Relaxed structures: AgFeI4

The amount of Se in AgFeI4 was varied, by putting it in place of one I atom in cells of 30, 12 and 6 atoms. In each cell the atoms and the lattice relaxed.

AgFeI4 (I-4), spin-polarized, not the ground state, relaxed in WC (GPAW):
{"group": "I-4", "cell": {"a": 6.18, "c": 11.593}, "sites": [["Ag", "2a", 0, 0, 0], ["Fe", "2d", 0, 0.5, 0.75], ["I", "8g", 0.2231, 0.2399, 0.6288]]}

AgFeI4 (I-4), spin-polarized, not the ground state, relaxed in mBEEF (VASP):
{"group": "I-4", "cell": {"a": 6.545, "c": 12.057}, "sites": [["Ag", "2a", 0, 0, 0], ["Fe", "2d", 0, 0.5, 0.75], ["I", "8g", 0.2228, 0.2671, 0.6305]]}

Se substituting for I in AgFeI4 (I-4), 5% Se, spin-polarized, not the ground state, relaxed in PBEsol (VASP):
30
Lattice="9.1307 -3.0373 -5.677 -9.185 3.0324 -5.7652 3.0422 9.152 -5.7019" pbc="T T T"
Fe -0.06 9.112 -14.302
Se 4.545 7.937 -12.953
I 1.524 4.328 -12.9
I -1.678 7.775 -12.896
Ag 5.965 6.331 -11.652
Ag -0.036 0.009 -11.378
Ag -0.041 6.085 -11.444
I 1.717 7.702 -10.057
I -1.758 4.505 -9.963
I 4.453 4.587 -10.038
I 1.641 1.587 -9.874
I 10.532 4.459 -9.864
I -4.505 7.728 -9.885
I -1.769 10.552 -9.853
Fe 3.062 6.128 -8.61
Fe -3.115 6.093 -8.544
Fe 2.972 -0.023 -8.423
I 7.525 -1.427 -7.183
I -1.502 1.329 -7.205
I 4.661 1.418 -7.2
I -4.697 4.67 -7.184
I 1.462 4.76 -7.216
I 4.641 7.495 -7.188
I -1.513 7.447 -7.138
Ag -3.127 2.958 -5.669
Ag 3.079 3.098 -5.695
I 4.734 -1.49 -4.267
I 1.37 1.413 -4.32
I -1.383 4.593 -4.264
Fe -0.006 2.985 -2.889

Se substituting for I in AgFeI4 (I-4), 5% Se, spin-polarized, not the ground state, relaxed in r2SCAN (VASP):
30
Lattice="9.5296 -3.1006 -5.7688 -9.5867 3.17 -5.899 3.1951 9.5518 -5.874" pbc="T T T"
Fe -0.038 9.537 -14.639
I 1.521 4.533 -13.235
I -1.649 8.129 -13.242
Se 4.833 8.466 -13.092
Ag 6.278 6.741 -11.964
Ag -0.027 6.37 -11.737
Ag -0.018 0.09 -11.596
I 4.637 4.935 -10.299
I -1.814 4.813 -10.183
I 1.737 7.979 -10.237
I 1.736 1.665 -10.079
I 11.053 4.789 -10.071
I -4.661 8.004 -10.118
I -1.878 11.101 -10.123
Fe -3.238 6.372 -8.751
Fe 3.2 6.425 -8.824
Fe 3.099 0.074 -8.564
I 4.816 1.532 -7.351
I -4.827 4.909 -7.389
I 1.63 5.003 -7.389
I 4.793 7.828 -7.401
I 7.954 -1.428 -7.344
I -1.693 1.432 -7.34
I -1.662 7.773 -7.301
Ag -3.326 3.135 -5.77
Ag 3.209 3.266 -5.811
I 1.422 1.51 -4.482
I -1.405 4.693 -4.388
I 4.981 -1.602 -4.33
Fe -0.001 3.071 -3.007

Se substituting for I in AgFeI4 (I-4), 12.5% Se, spin-polarized, not the ground state, relaxed in PBEsol (VASP):
12
Lattice="-2.9657 2.9815 5.5508 3.078 -3.0162 5.6317 6.1106 6.0633 0.0416" pbc="T T T"
I 4.535 4.511 1.378
I 1.721 1.552 1.463
Fe 3.12 6.012 2.815
Fe 3.012 -0.076 2.922
I 4.716 1.33 4.143
Se 1.536 -1.11 4.227
I 1.528 4.588 4.151
I 4.714 7.372 4.219
Ag 3.003 -2.76 5.412
Ag 3.098 2.918 5.719
I 1.361 1.26 7.048
I 4.792 4.596 7.093

Se substituting for I in AgFeI4 (I-4), 25% Se, spin-polarized, not the ground state, relaxed in PBEsol (VASP):
6
Lattice="-5.8257 0.0409 -0.1426 -0.0416 5.92 0.0983 2.7632 2.8505 -5.3315" pbc="T T T"
I -1.322 4.416 -4.017
I 1.265 7.193 -3.837
Fe -0.123 2.778 -2.517
Se -1.73 1.655 -1.468
I -4.305 4.242 -1.356
Ag -0.079 0.254 -0.233

Se substituting for I in AgFeI4 (I-4), 25% Se, spin-polarized, not the ground state, relaxed in WC (GPAW):
6
Lattice="-5.9092 0.0804 -0.17 -0.0831 5.8813 0.1367 2.755 2.7758 -5.2154" pbc="T T T"
I -1.356 4.352 -3.915
I 1.236 7.117 -3.736
Fe -0.149 2.699 -2.413
Se -1.853 1.613 -1.464
I -4.404 4.239 -1.295
Ag -0.069 0.334 -0.292

Se substituting for I in AgFeI4 (I-4), 25% Se, spin-polarized, not the ground state, relaxed in mBEEF (VASP) (doubtful):
6
Lattice="-6.3542 0.1146 -0.0959 -0.1162 6.525 0.0748 3.0355 3.1388 -5.8589" pbc="T T T"
I -1.562 4.75 -4.315
I 1.206 8.191 -4.233
Fe -0.101 3.188 -2.871
Se -1.515 1.674 -1.645
I -5.013 4.73 -1.409
Ag 0.016 0.252 -0.222
